Relaxed structures from a DFT study of acac adsorbed on Al/Ir-terminated IrAl(110)

They can include metastable forms and reference structures, such as a clean host or a free molecule. Learned potentials proposed many of the starting structures, and made any amorphous part.

A slab (Al32C5H7Ir32O2), relaxed in rev-vdW-DF2 with the first 32 atoms held:
78
Lattice="10.4141 0 0 -3.4714 9.8185 0 0 0 25" pbc="T T F"
Ir 0.868 1.227 6
Al 3.471 1.227 6
Ir 6.075 1.227 6
Al 8.678 1.227 6
Al 0 3.682 6
Ir 2.603 3.682 6
Al 5.207 3.682 6
Ir 7.81 3.682 6
Ir -0.868 6.136 6
Al 1.736 6.136 6
Ir 4.339 6.136 6
Al 6.943 6.136 6
Al -1.736 8.591 6
Ir 0.868 8.591 6
Al 3.471 8.591 6
Ir 6.075 8.591 6
Al 0 0 8.126
Ir 2.603 0 8.126
Al 5.207 0 8.126
Ir 7.81 0 8.126
Ir -0.868 2.455 8.126
Al 1.736 2.455 8.126
Ir 4.339 2.455 8.126
Al 6.943 2.455 8.126
Al -1.736 4.909 8.126
Ir 0.868 4.909 8.126
Al 3.471 4.909 8.126
Ir 6.075 4.909 8.126
Ir -2.603 7.364 8.126
Al 0 7.364 8.126
Ir 2.603 7.364 8.126
Al 5.207 7.364 8.126
Ir 0.855 1.24 10.191
Ir 2.568 3.7 10.178
Al 5.199 3.691 10.229
Ir 7.802 3.679 10.194
Ir -0.866 6.138 10.191
Ir 4.305 6.163 10.238
Al -1.74 8.592 10.232
Ir 0.897 8.589 10.215
Ir 6.077 8.591 10.16
Al 3.458 1.231 10.255
Ir 6.076 1.23 10.276
Al 8.677 1.232 10.282
Al -0.021 3.682 10.26
Al 6.925 6.141 10.295
Al 1.723 6.153 10.309
Al 3.486 8.592 10.305
Ir 4.203 2.587 12.224
Ir -0.901 9.802 12.245
Ir 9.512 2.482 12.284
Ir 6.05 4.823 12.267
Ir 0.805 4.889 12.28
Ir -2.549 7.38 12.261
Ir 4.523 9.671 12.315
Al 3.401 4.984 12.442
Ir 2.634 7.464 12.436
Al 5.081 0.103 12.501
Al 1.672 2.43 12.533
Al 8.625 4.906 12.526
Al 0.03 7.37 12.494
Al -3.432 9.817 12.529
Al 6.896 2.315 12.64
Al 5.404 7.302 12.878
O 6.036 1.011 13.886
C 3.602 9.804 14.207
C 2.859 8.505 14.415
O 4.862 7.143 14.6
C 3.528 7.26 14.678
H 1.898 8.615 14.941
H 8.357 1.399 15.234
H 3.219 5.225 15.346
C 7.865 0.433 15.42
H 1.774 6.274 15.509
C 2.869 6.243 15.574
H 5.166 9.508 15.658
H 7.189 0.535 16.289
H 3.18 6.465 16.61

A slab (Al32C5H7Ir32O2), relaxed in rev-vdW-DF2 with the first 32 atoms held:
78
Lattice="10.4141 0 0 -3.4714 9.8185 0 0 0 25" pbc="T T F"
Ir 0.868 1.227 6
Al 3.471 1.227 6
Ir 6.075 1.227 6
Al 8.678 1.227 6
Al 0 3.682 6
Ir 2.603 3.682 6
Al 5.207 3.682 6
Ir 7.81 3.682 6
Ir -0.868 6.136 6
Al 1.736 6.136 6
Ir 4.339 6.136 6
Al 6.943 6.136 6
Al -1.736 8.591 6
Ir 0.868 8.591 6
Al 3.471 8.591 6
Ir 6.075 8.591 6
Al 0 0 8.126
Ir 2.603 0 8.126
Al 5.207 0 8.126
Ir 7.81 0 8.126
Ir -0.868 2.455 8.126
Al 1.736 2.455 8.126
Ir 4.339 2.455 8.126
Al 6.943 2.455 8.126
Al -1.736 4.909 8.126
Ir 0.868 4.909 8.126
Al 3.471 4.909 8.126
Ir 6.075 4.909 8.126
Ir -2.603 7.364 8.126
Al 0 7.364 8.126
Ir 2.603 7.364 8.126
Al 5.207 7.364 8.126
Ir 0.838 1.249 10.219
Ir 6.076 1.212 10.181
Al 5.199 3.68 10.228
Ir 7.829 3.667 10.229
Ir -0.844 6.118 10.236
Ir 4.338 6.147 10.187
Al -1.734 8.597 10.233
Ir 0.868 8.596 10.198
Ir 6.064 8.597 10.188
Al 3.461 1.233 10.271
Al 8.666 1.211 10.296
Al -0.032 3.661 10.284
Ir 2.551 3.721 10.257
Al 6.958 6.139 10.279
Al 1.748 6.173 10.27
Al 3.466 8.586 10.253
Ir 4.389 2.466 12.237
Ir 6.033 4.898 12.236
Ir 0.713 4.922 12.339
Ir -2.6 7.447 12.251
Ir 2.615 7.381 12.283
Ir -0.897 9.79 12.264
Ir 4.295 9.758 12.281
Al 6.945 2.413 12.415
Ir -0.862 2.488 12.395
Al 5.165 0.005 12.538
Al 10.373 0.032 12.505
Al 1.812 2.358 12.52
Al 3.495 4.953 12.466
Al 0.004 7.388 12.518
Al 5.227 7.355 12.53
Al 8.564 5.084 12.774
O 1.855 3.753 13.871
C 0.641 4.199 14.372
C -0.346 3.074 14.492
O 8.266 4.621 14.554
C 8.716 3.415 14.801
H 0.047 2.205 15.037
H 6.794 2.58 15.305
H 1.55 5.925 15.281
C 0.78 5.176 15.511
H 8.186 1.482 15.622
C 7.844 2.524 15.631
H -0.173 5.684 15.704
H 1.075 4.626 16.423
H 7.876 2.909 16.667

A slab (Al32C5H7Ir32O2), relaxed in rev-vdW-DF2 with the first 32 atoms held:
78
Lattice="10.4141 0 0 -3.4714 9.8185 0 0 0 25" pbc="T T F"
Ir 0.868 1.227 6
Al 3.471 1.227 6
Ir 6.075 1.227 6
Al 8.678 1.227 6
Al 0 3.682 6
Ir 2.603 3.682 6
Al 5.207 3.682 6
Ir 7.81 3.682 6
Ir -0.868 6.136 6
Al 1.736 6.136 6
Ir 4.339 6.136 6
Al 6.943 6.136 6
Al -1.736 8.591 6
Ir 0.868 8.591 6
Al 3.471 8.591 6
Ir 6.075 8.591 6
Al 0 0 8.126
Ir 2.603 0 8.126
Al 5.207 0 8.126
Ir 7.81 0 8.126
Ir -0.868 2.455 8.126
Al 1.736 2.455 8.126
Ir 4.339 2.455 8.126
Al 6.943 2.455 8.126
Al -1.736 4.909 8.126
Ir 0.868 4.909 8.126
Al 3.471 4.909 8.126
Ir 6.075 4.909 8.126
Ir -2.603 7.364 8.126
Al 0 7.364 8.126
Ir 2.603 7.364 8.126
Al 5.207 7.364 8.126
Ir 0.899 1.208 10.179
Al 3.482 1.226 10.248
Ir 6.069 1.228 10.188
Al 8.684 1.203 10.198
Ir 2.622 3.684 10.2
Ir 7.792 3.683 10.214
Al 1.75 6.134 10.237
Ir 0.869 8.591 10.184
Ir 6.122 8.552 10.243
Al 0.017 3.662 10.262
Al 5.222 3.669 10.316
Ir -0.883 6.142 10.278
Ir 4.391 6.107 10.25
Al 6.954 6.127 10.31
Al -1.722 8.59 10.319
Al 3.471 8.591 10.27
Ir 7.841 0.07 12.235
Ir 9.571 2.314 12.206
Ir 2.677 0.053 12.294
Ir 4.329 2.391 12.292
Ir 1.006 4.849 12.251
Ir 2.561 7.33 12.257
Al -1.603 4.666 12.417
Ir 7.834 7.272 12.436
Al 0.017 7.432 12.423
Al 6.922 2.43 12.499
Al 3.549 4.86 12.462
Ir 6.219 4.923 12.46
Al 5.054 7.487 12.451
Al -3.376 9.801 12.464
Al 1.738 2.424 12.566
Al 1.802 9.795 12.565
O -0.893 5.285 13.982
O 6.067 7.402 13.974
C -1.949 6.203 14.225
C 7.201 5.362 14.408
C 5.951 6.038 14.367
H 3.895 6.181 15.039
H 7.311 4.495 15.072
H -0.708 7.653 15.25
C 4.87 5.802 15.384
C -1.641 7.095 15.413
H 4.781 4.73 15.609
H -2.45 7.815 15.593
H 5.127 6.344 16.311
H -1.511 6.46 16.308

A slab (Al32C5H7Ir32O2), relaxed in rev-vdW-DF2 with the first 32 atoms held:
78
Lattice="10.4141 0 0 -3.4714 9.8185 0 0 0 25" pbc="T T F"
Ir 0.868 1.227 6
Al 3.471 1.227 6
Ir 6.075 1.227 6
Al 8.678 1.227 6
Al 0 3.682 6
Ir 2.603 3.682 6
Al 5.207 3.682 6
Ir 7.81 3.682 6
Ir -0.868 6.136 6
Al 1.736 6.136 6
Ir 4.339 6.136 6
Al 6.943 6.136 6
Al -1.736 8.591 6
Ir 0.868 8.591 6
Al 3.471 8.591 6
Ir 6.075 8.591 6
Al 0 0 8.126
Ir 2.603 0 8.126
Al 5.207 0 8.126
Ir 7.81 0 8.126
Ir -0.868 2.455 8.126
Al 1.736 2.455 8.126
Ir 4.339 2.455 8.126
Al 6.943 2.455 8.126
Al -1.736 4.909 8.126
Ir 0.868 4.909 8.126
Al 3.471 4.909 8.126
Ir 6.075 4.909 8.126
Ir -2.603 7.364 8.126
Al 0 7.364 8.126
Ir 2.603 7.364 8.126
Al 5.207 7.364 8.126
Ir 0.869 1.228 10.191
Ir 6.073 1.223 10.2
Ir 2.603 3.687 10.202
Ir 7.809 3.684 10.191
Ir -0.872 6.129 10.193
Ir 4.303 6.158 10.216
Ir 0.907 8.565 10.231
Ir 6.076 8.599 10.19
Al 3.482 1.218 10.271
Al 8.685 1.246 10.254
Al -0.004 3.671 10.256
Al 5.2 3.69 10.262
Al 1.743 6.122 10.308
Al 6.938 6.138 10.261
Al -1.73 8.59 10.259
Al 3.463 8.602 10.303
Ir 7.843 0.068 12.249
Ir -0.868 2.464 12.281
Ir 4.339 2.466 12.261
Ir 0.827 4.854 12.269
Ir 6.053 4.924 12.254
Ir 7.808 7.366 12.273
Ir -0.869 9.81 12.254
Al -0.024 7.346 12.39
Ir 2.613 7.39 12.429
Al 5.236 7.375 12.388
Al 0.02 0.019 12.522
Al 1.736 2.43 12.516
Al 6.94 2.492 12.514
Al 8.639 4.898 12.531
Al 3.431 4.876 12.736
Al 5.199 0.108 12.838
C 3.386 7.476 14.465
C 1.982 7.984 14.491
O 1.798 9.325 14.559
O 3.542 5.096 14.665
H 4.07 8.298 14.73
H -0.065 7.512 15.025
H 1.059 6.125 15.198
C 3.713 6.237 15.171
C 0.959 7.215 15.303
H 5.411 6.545 16.376
H 1.088 7.503 16.361
C 4.336 6.33 16.524
H 4.248 5.377 17.057
H 3.917 7.159 17.111

A slab (Al32C5H7Ir32O2), relaxed in rev-vdW-DF2 with the first 32 atoms held:
78
Lattice="10.4141 0 0 -3.4714 9.8185 0 0 0 25" pbc="T T F"
Ir 0.868 1.227 6
Al 3.471 1.227 6
Ir 6.075 1.227 6
Al 8.678 1.227 6
Al 0 3.682 6
Ir 2.603 3.682 6
Al 5.207 3.682 6
Ir 7.81 3.682 6
Ir -0.868 6.136 6
Al 1.736 6.136 6
Ir 4.339 6.136 6
Al 6.943 6.136 6
Al -1.736 8.591 6
Ir 0.868 8.591 6
Al 3.471 8.591 6
Ir 6.075 8.591 6
Al 0 0 8.126
Ir 2.603 0 8.126
Al 5.207 0 8.126
Ir 7.81 0 8.126
Ir -0.868 2.455 8.126
Al 1.736 2.455 8.126
Ir 4.339 2.455 8.126
Al 6.943 2.455 8.126
Al -1.736 4.909 8.126
Ir 0.868 4.909 8.126
Al 3.471 4.909 8.126
Ir 6.075 4.909 8.126
Ir -2.603 7.364 8.126
Al 0 7.364 8.126
Ir 2.603 7.364 8.126
Al 5.207 7.364 8.126
Ir 6.079 1.224 10.191
Ir 0.833 1.25 10.24
Ir 2.58 3.702 10.212
Al 5.205 3.686 10.248
Ir 7.846 3.654 10.209
Ir -0.84 6.12 10.2
Ir 4.342 6.142 10.194
Al -1.736 8.588 10.25
Ir 0.876 8.592 10.185
Ir 6.072 8.585 10.195
Al 3.459 1.244 10.281
Al 8.673 1.219 10.314
Al 0.014 3.663 10.323
Al 1.749 6.142 10.296
Al 6.942 6.134 10.271
Al 3.474 8.591 10.25
Ir 4.368 2.48 12.264
Ir 0.93 4.857 12.345
Ir 6.071 4.879 12.264
Ir -2.568 7.357 12.269
Ir 2.64 7.406 12.276
Ir -0.872 9.796 12.25
Ir 4.306 9.761 12.286
Al 8.622 4.922 12.371
Al 0.036 7.387 12.45
Al 6.928 9.778 12.406
Al 5.188 0.017 12.527
Al 6.942 2.417 12.462
Ir -0.851 2.468 12.471
Al 3.504 4.931 12.502
Al 5.242 7.33 12.541
Al 1.883 2.435 12.845
O 0.43 5.096 14.446
C -0.008 2.033 14.531
O 1.32 2.284 14.564
C -0.986 3.149 14.562
C -0.452 4.426 15.039
H -3.268 9.746 15.024
H 8.494 2.878 15.065
H 8.949 0.559 15.239
C 10.016 0.801 15.327
H 8.396 5.126 16.3
H -0.145 1.002 16.384
C -0.935 4.928 16.366
H -0.409 5.849 16.641
H -0.793 4.161 17.144
